Relaxed structures: Fm-3m YH2(111) on R-3m Y2C(0001)

1 cell of YH2(111) on 1 of Y2C(0001), with [01-1] along [1-210]; the film is strained by −1.7% and −1.7% in the plane and +0.7% along its normal. The learned potential PET-MAD placed the film on the substrate, for up to three pairs of terminations. DFT then relaxed up to 6 Å on each side of the interface, with the rest of the substrate held and the rest of the film rigid, and the same atoms of each slab alone.

The interface (2 C, 8 H and 8 Y atoms), relaxed in r2SCAN+rVV10:
18
Lattice="3.6102 0 0 -1.8051 3.1265 0 0 0 35.84" pbc="T T F"
Y 0.017 2.097 6.98
C 1.819 1.056 8.274
Y 0.02 0.013 9.659
Y 1.801 1.033 13.06
C 1.797 3.119 14.415
Y -0.005 2.075 15.755
H -0.014 2.083 18.066
Y 3.592 0.001 18.869
H 1.788 1.043 19.662
H 1.798 3.124 21.088
Y 1.797 1.04 21.901
H -0.01 2.083 22.662
H 1.8 1.038 24.132
Y -0.004 2.08 24.898
H 1.8 3.122 25.694
H -0.006 2.076 27.178
Y 1.802 3.123 27.886
H 1.797 1.042 28.837

The strained slab of Fm-3m YH2(111) alone (8 H and 4 Y atoms), relaxed in r2SCAN+rVV10:
12
Lattice="3.6102 0 0 -1.8051 3.1265 0 0 0 24" pbc="T T F"
H -0.014 2.086 6.599
Y 3.598 0.001 7.572
H 1.793 1.044 8.218
H 3.597 0.003 9.727
Y 1.792 1.044 10.496
H -0.01 2.085 11.282
H 1.787 1.048 12.735
Y -0.017 2.09 13.501
H 3.592 0.006 14.297
H -0.018 2.086 15.781
Y 3.595 0.006 16.489
H 1.784 1.052 17.44
